Crystal record: AgY3S3TeSe (P-6)

AgY3S3TeSe was modelled from LiY3S3Se2 (P-62m; itself a randomly generated crystal) by replacing 50% of the Se by Te in an ordered pattern, then replacing Li by Ag.

We optimised the atoms and lattice with plane-wave PBEsol in VASP, keeping the symmetry. We then ran the hybrid HSE06@PBE (GPAW) and rSCAN (GPAW) on the result. For comparison we relaxed it with the machine-learned potential SevenNet-0.

Computing times, on virtual CPUs of a shared server
Method | k-points | One run
PBEsol (VASP) | 3×3×6 | not given
rSCAN (GPAW) | 3×3×6 | 7.7 min on 2 CPUs
HSE06@PBE (GPAW) | 2×2×3 | 86 s on 2 CPUs
SevenNet-0 | n/a | under 1 s on 1 CPU
One run is the wall time to compute the 9-atom cell from scratch, at fixed geometry with those k-points, plus any analysis of its bands, orbitals and charges, which differs between methods.

A machine-learned potential finds that this structure, once disturbed, distorts and gains at least 188 meV per atom. Spin-orbit coupling is left out of the properties listed below, though the crystal holds Te. The formation energy's elemental references include the S8 molecule.

The crystal is hexagonal (P-6). Its primitive cell in extended XYZ format, in Å:
9
Lattice="9.3329 0 0 -4.6665 8.0825 0 0 0 4.313" pbc="T T T"
Ag 0 0 2.156
S -0.888 2.224 2.156
S 3.185 6.202 2.156
S -2.297 7.739 2.156
Te 4.666 2.694 0
Se 0 5.388 0
Y -1.728 3.274 0
Y 2.696 4.949 0
Y -0.967 7.943 0

Y has 2 S at 2.54, 1 Se at 2.73 and 1 Te at 2.99 Å; Ag has 3 S at 2.39 Å.

Property | Method and value
Band gap (eV) | PBEsol gives 1.61, HSE06@PBE gives 2.49, rSCAN gives 1.90
Formation energy (eV/atom) | PBEsol gives −1.154, SevenNet-0 gives −1.201
Volume per atom (Å³) | PBEsol gives 36.15, SevenNet-0 gives 38.53
Harmonic-mean hole mass (m_e) | PBEsol gives 0.78

In PBEsol the gap is nearly direct; the valence edge is mainly Te p; the conduction edge is mainly Y d.

At 0 K, SevenNet-0 finds almost no stiffness against one strain.